Relaxed structures from a DFT study of the reaction SnCl2(g) + H* → SnHCl2* (insertion in a surface bond) at a surface Ge atom next to Ge on H-covered Si(001)-2×1

They can include metastable forms, forms that only their symmetry keeps from distorting, and reference structures, such as a clean host or a free molecule. Many lattices were held, and may come from another functional. Learned potentials proposed many of the starting structures, and made any amorphous part.

A slab (2 Cl, 2 Ge, 48 H, 110 Si and 1 Sn atoms), relaxed in r2SCAN+rVV10 with the first 64 atoms held:
163
Lattice="15.3748 0 0 0 15.3748 0 0 0 27.5" pbc="T T F"
H 1.922 0.789 6
H 5.766 0.789 6
H 9.609 0.789 6
H 13.453 0.789 6
H 1.922 3.055 6
H 5.766 3.055 6
H 9.609 3.055 6
H 13.453 3.055 6
H 1.922 4.633 6
H 5.766 4.633 6
H 9.609 4.633 6
H 13.453 4.633 6
H 1.922 6.899 6
H 5.766 6.899 6
H 9.609 6.899 6
H 13.453 6.899 6
H 1.922 8.476 6
H 5.766 8.476 6
H 9.609 8.476 6
H 13.453 8.476 6
H 1.922 10.742 6
H 5.766 10.742 6
H 9.609 10.742 6
H 13.453 10.742 6
H 1.922 12.32 6
H 5.766 12.32 6
H 9.609 12.32 6
H 13.453 12.32 6
H 1.922 14.586 6
H 5.766 14.586 6
H 9.609 14.586 6
H 13.453 14.586 6
Si 1.922 1.922 6.968
Si 5.766 1.922 6.968
Si 9.609 1.922 6.968
Si 13.453 1.922 6.968
Si 1.922 5.766 6.968
Si 5.766 5.766 6.968
Si 9.609 5.766 6.968
Si 13.453 5.766 6.968
Si 1.922 9.609 6.968
Si 5.766 9.609 6.968
Si 9.609 9.609 6.968
Si 13.453 9.609 6.968
Si 1.922 13.453 6.968
Si 5.766 13.453 6.968
Si 9.609 13.453 6.968
Si 13.453 13.453 6.968
Si 0 1.922 8.327
Si 3.844 1.922 8.327
Si 7.687 1.922 8.327
Si 11.531 1.922 8.327
Si 0 5.766 8.327
Si 3.844 5.766 8.327
Si 7.687 5.766 8.327
Si 11.531 5.766 8.327
Si 0 9.609 8.327
Si 3.844 9.609 8.327
Si 7.687 9.609 8.327
Si 11.531 9.609 8.327
Si 0 13.453 8.327
Si 3.844 13.453 8.327
Si 7.687 13.453 8.327
Si 11.531 13.453 8.327
Si 3.875 0 9.682
Si 7.654 0 9.682
Si 11.566 0 9.681
Si 15.342 0 9.683
Si 3.875 3.843 9.681
Si 7.655 3.844 9.683
Si 11.563 3.844 9.684
Si 15.343 3.843 9.681
Si 3.876 7.687 9.684
Si 7.658 7.687 9.686
Si 11.562 7.687 9.687
Si 15.34 7.688 9.685
Si 3.875 11.532 9.68
Si 7.656 11.531 9.682
Si 11.567 11.532 9.68
Si 15.344 11.532 9.682
Si 1.922 0 10.955
Si 9.611 -0.001 10.95
Si 1.921 3.843 10.955
Si 9.609 3.844 10.958
Si 1.921 7.687 10.956
Si 9.609 7.686 10.967
Si 1.923 11.532 10.955
Si 9.614 11.535 10.95
Si 5.764 0 11.12
Si 13.453 -0.001 11.123
Si 5.764 3.84 11.12
Si 13.455 3.84 11.12
Si 5.767 7.687 11.124
Si 13.45 7.688 11.128
Si 5.764 11.536 11.118
Si 13.456 11.534 11.12
Si 1.922 1.922 12.27
Si 9.612 1.919 12.265
Si 1.92 5.765 12.268
Si 9.608 5.763 12.284
Si 1.922 9.61 12.269
Si 9.622 9.617 12.269
Si 1.922 13.453 12.269
Si 9.612 13.455 12.266
Si 5.765 1.92 12.523
Si 13.454 1.921 12.524
Si 5.756 5.76 12.521
Si 13.457 5.758 12.522
Si 5.758 9.615 12.516
Si 13.458 9.616 12.523
Si 5.764 13.455 12.522
Si 13.453 13.453 12.525
Si 7.794 9.655 13.735
Si 0.11 1.921 13.763
Si 3.734 1.922 13.763
Si 7.799 1.912 13.754
Si 11.421 1.915 13.761
Si 7.78 5.715 13.763
Si 11.429 5.73 13.763
Si 0.111 5.763 13.764
Si 3.73 5.762 13.764
Si 0.112 9.611 13.764
Si 3.733 9.611 13.765
Si 11.431 9.646 13.766
Si 0.11 13.453 13.763
Si 3.734 13.454 13.762
Si 7.798 13.459 13.754
Si 11.42 13.456 13.763
Si 0.719 0 14.981
Si 3.126 0 14.981
Si 10.812 -0.001 14.981
Si 0.718 3.842 14.984
Si 3.126 3.841 14.985
Si 8.404 3.813 14.997
Si 10.812 3.824 14.993
Si 0.717 7.687 14.981
Si 3.126 7.686 14.979
Ge 8.386 7.691 14.972
Ge 10.885 7.688 15.022
Si 0.719 11.533 14.983
Si 3.127 11.533 14.983
Si 10.81 11.549 15
Si 8.402 11.551 14.986
Si 8.406 15.373 14.979
H 0.184 -0.001 16.374
H 3.661 0 16.374
H 11.348 0 16.373
H 0.182 3.842 16.376
H 3.663 3.845 16.377
H 7.855 3.8 16.381
H 11.352 3.827 16.383
H 0.185 7.687 16.375
H 3.661 7.684 16.373
H 0.184 11.531 16.376
H 3.664 11.531 16.375
H 7.835 11.545 16.365
H 11.35 11.551 16.389
H 7.865 15.373 16.369
H 11.393 7.684 16.47
Sn 7.559 7.989 17.422
H 6.038 8.653 17.855
Cl 9.146 9.41 18.424
Cl 7.734 5.978 18.62

A slab (2 Cl, 2 Ge, 48 H, 110 Si and 1 Sn atoms), relaxed in r2SCAN+rVV10 with the first 64 atoms held:
163
Lattice="15.3748 0 0 0 15.3748 0 0 0 27.5" pbc="T T F"
H 1.922 0.789 6
H 5.766 0.789 6
H 9.609 0.789 6
H 13.453 0.789 6
H 1.922 3.055 6
H 5.766 3.055 6
H 9.609 3.055 6
H 13.453 3.055 6
H 1.922 4.633 6
H 5.766 4.633 6
H 9.609 4.633 6
H 13.453 4.633 6
H 1.922 6.899 6
H 5.766 6.899 6
H 9.609 6.899 6
H 13.453 6.899 6
H 1.922 8.476 6
H 5.766 8.476 6
H 9.609 8.476 6
H 13.453 8.476 6
H 1.922 10.742 6
H 5.766 10.742 6
H 9.609 10.742 6
H 13.453 10.742 6
H 1.922 12.32 6
H 5.766 12.32 6
H 9.609 12.32 6
H 13.453 12.32 6
H 1.922 14.586 6
H 5.766 14.586 6
H 9.609 14.586 6
H 13.453 14.586 6
Si 1.922 1.922 6.968
Si 5.766 1.922 6.968
Si 9.609 1.922 6.968
Si 13.453 1.922 6.968
Si 1.922 5.766 6.968
Si 5.766 5.766 6.968
Si 9.609 5.766 6.968
Si 13.453 5.766 6.968
Si 1.922 9.609 6.968
Si 5.766 9.609 6.968
Si 9.609 9.609 6.968
Si 13.453 9.609 6.968
Si 1.922 13.453 6.968
Si 5.766 13.453 6.968
Si 9.609 13.453 6.968
Si 13.453 13.453 6.968
Si 0 1.922 8.327
Si 3.844 1.922 8.327
Si 7.687 1.922 8.327
Si 11.531 1.922 8.327
Si 0 5.766 8.327
Si 3.844 5.766 8.327
Si 7.687 5.766 8.327
Si 11.531 5.766 8.327
Si 0 9.609 8.327
Si 3.844 9.609 8.327
Si 7.687 9.609 8.327
Si 11.531 9.609 8.327
Si 0 13.453 8.327
Si 3.844 13.453 8.327
Si 7.687 13.453 8.327
Si 11.531 13.453 8.327
Si 3.877 0 9.682
Si 7.652 0 9.682
Si 11.565 0 9.679
Si 15.344 0 9.678
Si 3.877 3.843 9.683
Si 7.65 3.845 9.685
Si 11.561 3.843 9.679
Si 15.349 3.842 9.677
Si 3.878 7.687 9.689
Si 7.652 7.687 9.691
Si 11.558 7.687 9.685
Si 15.347 7.687 9.683
Si 3.877 11.531 9.683
Si 7.65 11.53 9.685
Si 11.561 11.532 9.679
Si 15.349 11.533 9.677
Si 9.61 0.001 10.947
Si 1.922 0 10.951
Si 1.924 3.845 10.956
Si 9.607 3.844 10.955
Si 1.924 7.687 10.963
Si 9.605 7.688 10.969
Si 1.924 11.53 10.956
Si 9.607 11.533 10.955
Si 5.765 0 11.125
Si 13.455 0.001 11.113
Si 5.762 3.847 11.131
Si 13.457 3.832 11.104
Si 5.766 7.687 11.142
Si 13.452 7.688 11.114
Si 5.761 11.528 11.131
Si 13.457 11.544 11.103
Si 1.923 1.92 12.265
Si 9.611 1.92 12.265
Si 1.93 5.763 12.275
Si 9.607 5.76 12.282
Si 1.929 9.612 12.275
Si 9.607 9.615 12.282
Si 1.923 13.454 12.265
Si 9.611 13.457 12.264
Si 5.762 1.922 12.528
Si 13.459 1.917 12.513
Si 13.465 5.749 12.492
Si 5.745 5.764 12.548
Si 5.744 9.611 12.548
Si 13.465 9.627 12.492
Si 5.762 13.453 12.528
Si 13.459 13.458 12.512
Si 11.43 1.911 13.748
Si 11.453 5.718 13.734
Si 0.1 5.756 13.744
Si 0.1 9.619 13.744
Si 11.453 9.659 13.733
Si 11.43 13.465 13.747
Si 0.109 1.919 13.755
Si 3.728 1.923 13.764
Si 7.801 1.914 13.758
Si 7.782 5.706 13.778
Si 3.719 5.769 13.801
Si 3.718 9.606 13.801
Si 7.781 9.671 13.777
Si 0.109 13.456 13.754
Si 3.728 13.451 13.764
Si 7.801 13.462 13.758
Ge 8.477 7.689 14.908
Si 0.716 0 14.976
Si 3.124 0 14.979
Si 8.412 0 14.979
Si 10.819 0 14.974
Si 0.705 3.841 14.973
Si 3.11 3.834 14.994
Si 8.429 3.809 15.002
Si 10.833 3.822 14.976
Si 0.669 7.687 14.953
Si 3.065 7.687 15.003
Ge 10.954 7.689 14.974
Si 0.704 11.534 14.972
Si 3.109 11.541 14.994
Si 8.43 11.567 15.001
Si 10.833 11.554 14.976
H 0.116 7.687 16.34
H 0.178 -0.001 16.368
H 3.655 0 16.374
H 7.879 0 16.373
H 11.36 0 16.365
H 0.156 3.84 16.361
H 3.613 3.797 16.395
H 7.921 3.79 16.4
H 11.381 3.83 16.365
H 3.493 7.688 16.422
H 11.431 7.689 16.436
H 0.156 11.534 16.361
H 11.381 11.548 16.364
H 3.612 11.578 16.395
H 7.921 11.586 16.4
H 8.118 7.687 16.472
Cl 5.695 5.859 17.011
Cl 5.695 9.52 17.01
Sn 6.853 7.689 18.081

A slab (2 Cl, 2 Ge, 48 H, 110 Si and 1 Sn atoms), relaxed in r2SCAN+rVV10 with the first 64 atoms held:
163
Lattice="15.3748 0 0 0 15.3748 0 0 0 27.5" pbc="T T F"
H 1.922 0.789 6
H 5.766 0.789 6
H 9.609 0.789 6
H 13.453 0.789 6
H 1.922 3.055 6
H 5.766 3.055 6
H 9.609 3.055 6
H 13.453 3.055 6
H 1.922 4.633 6
H 5.766 4.633 6
H 9.609 4.633 6
H 13.453 4.633 6
H 1.922 6.899 6
H 5.766 6.899 6
H 9.609 6.899 6
H 13.453 6.899 6
H 1.922 8.476 6
H 5.766 8.476 6
H 9.609 8.476 6
H 13.453 8.476 6
H 1.922 10.742 6
H 5.766 10.742 6
H 9.609 10.742 6
H 13.453 10.742 6
H 1.922 12.32 6
H 5.766 12.32 6
H 9.609 12.32 6
H 13.453 12.32 6
H 1.922 14.586 6
H 5.766 14.586 6
H 9.609 14.586 6
H 13.453 14.586 6
Si 1.922 1.922 6.968
Si 5.766 1.922 6.968
Si 9.609 1.922 6.968
Si 13.453 1.922 6.968
Si 1.922 5.766 6.968
Si 5.766 5.766 6.968
Si 9.609 5.766 6.968
Si 13.453 5.766 6.968
Si 1.922 9.609 6.968
Si 5.766 9.609 6.968
Si 9.609 9.609 6.968
Si 13.453 9.609 6.968
Si 1.922 13.453 6.968
Si 5.766 13.453 6.968
Si 9.609 13.453 6.968
Si 13.453 13.453 6.968
Si 0 1.922 8.327
Si 3.844 1.922 8.327
Si 7.687 1.922 8.327
Si 11.531 1.922 8.327
Si 0 5.766 8.327
Si 3.844 5.766 8.327
Si 7.687 5.766 8.327
Si 11.531 5.766 8.327
Si 0 9.609 8.327
Si 3.844 9.609 8.327
Si 7.687 9.609 8.327
Si 11.531 9.609 8.327
Si 0 13.453 8.327
Si 3.844 13.453 8.327
Si 7.687 13.453 8.327
Si 11.531 13.453 8.327
Si 3.877 0 9.682
Si 7.655 0 9.681
Si 11.567 0 9.681
Si 15.343 0 9.682
Si 3.875 3.843 9.68
Si 7.657 3.844 9.682
Si 11.566 3.844 9.682
Si 15.343 3.843 9.681
Si 3.877 7.687 9.684
Si 7.659 7.687 9.686
Si 11.562 7.687 9.688
Si 15.34 7.687 9.685
Si 3.875 11.532 9.68
Si 7.656 11.531 9.682
Si 11.565 11.53 9.683
Si 15.343 11.532 9.681
Si 9.612 0.001 10.948
Si 1.923 0 10.954
Si 1.922 3.843 10.954
Si 9.611 3.844 10.956
Si 1.922 7.687 10.955
Si 9.61 7.688 10.969
Si 1.922 11.531 10.954
Si 9.611 11.532 10.956
Si 5.766 0 11.12
Si 13.455 0 11.122
Si 5.764 3.839 11.117
Si 13.457 3.841 11.121
Si 5.77 7.688 11.124
Si 13.451 7.688 11.13
Si 5.764 11.536 11.117
Si 13.456 11.534 11.121
Si 1.924 1.921 12.268
Si 9.613 1.92 12.265
Si 1.922 5.765 12.268
Si 9.619 5.76 12.281
Si 1.921 9.61 12.268
Si 9.618 9.614 12.282
Si 1.923 13.453 12.268
Si 9.613 13.457 12.263
Si 5.768 1.92 12.521
Si 13.455 1.921 12.524
Si 5.758 5.758 12.517
Si 13.456 5.758 12.525
Si 5.758 9.616 12.518
Si 13.456 9.616 12.526
Si 5.768 13.455 12.521
Si 13.455 13.454 12.524
Si 0.113 1.921 13.762
Si 3.738 1.921 13.76
Si 7.802 1.916 13.755
Si 11.422 1.919 13.759
Si 7.785 5.708 13.754
Si 11.433 5.732 13.773
Si 0.113 5.764 13.764
Si 3.733 5.763 13.761
Si 0.112 9.611 13.765
Si 3.732 9.612 13.762
Si 11.432 9.643 13.774
Si 7.784 9.668 13.755
Si 0.112 13.454 13.762
Si 3.737 13.454 13.759
Si 7.801 13.46 13.753
Si 11.422 13.457 13.758
Ge 8.41 7.687 14.938
Si 0.722 0 14.98
Si 3.129 0 14.979
Si 8.409 0 14.976
Si 10.816 0 14.976
Si 0.721 3.842 14.982
Si 3.128 3.841 14.98
Si 8.41 3.815 15
Si 10.818 3.823 15.002
Si 0.72 7.687 14.982
Si 3.129 7.687 14.977
Ge 10.904 7.687 15.046
Si 0.721 11.533 14.982
Si 3.128 11.534 14.98
Si 8.409 11.562 15
Si 10.818 11.554 15.002
H 0.189 0 16.374
H 3.665 0 16.372
H 7.87 -0.001 16.367
H 11.351 0 16.369
H 0.188 3.841 16.376
H 3.666 3.844 16.373
H 7.842 3.806 16.377
H 11.368 3.805 16.386
H 0.189 7.686 16.376
H 3.669 7.688 16.37
H 7.723 7.68 16.385
H 0.188 11.533 16.376
H 3.666 11.532 16.372
H 7.84 11.575 16.376
H 11.369 11.573 16.385
H 11.441 7.687 16.475
Cl 9.629 5.879 18.19
Cl 9.604 9.508 18.169
Sn 8.059 7.684 18.468
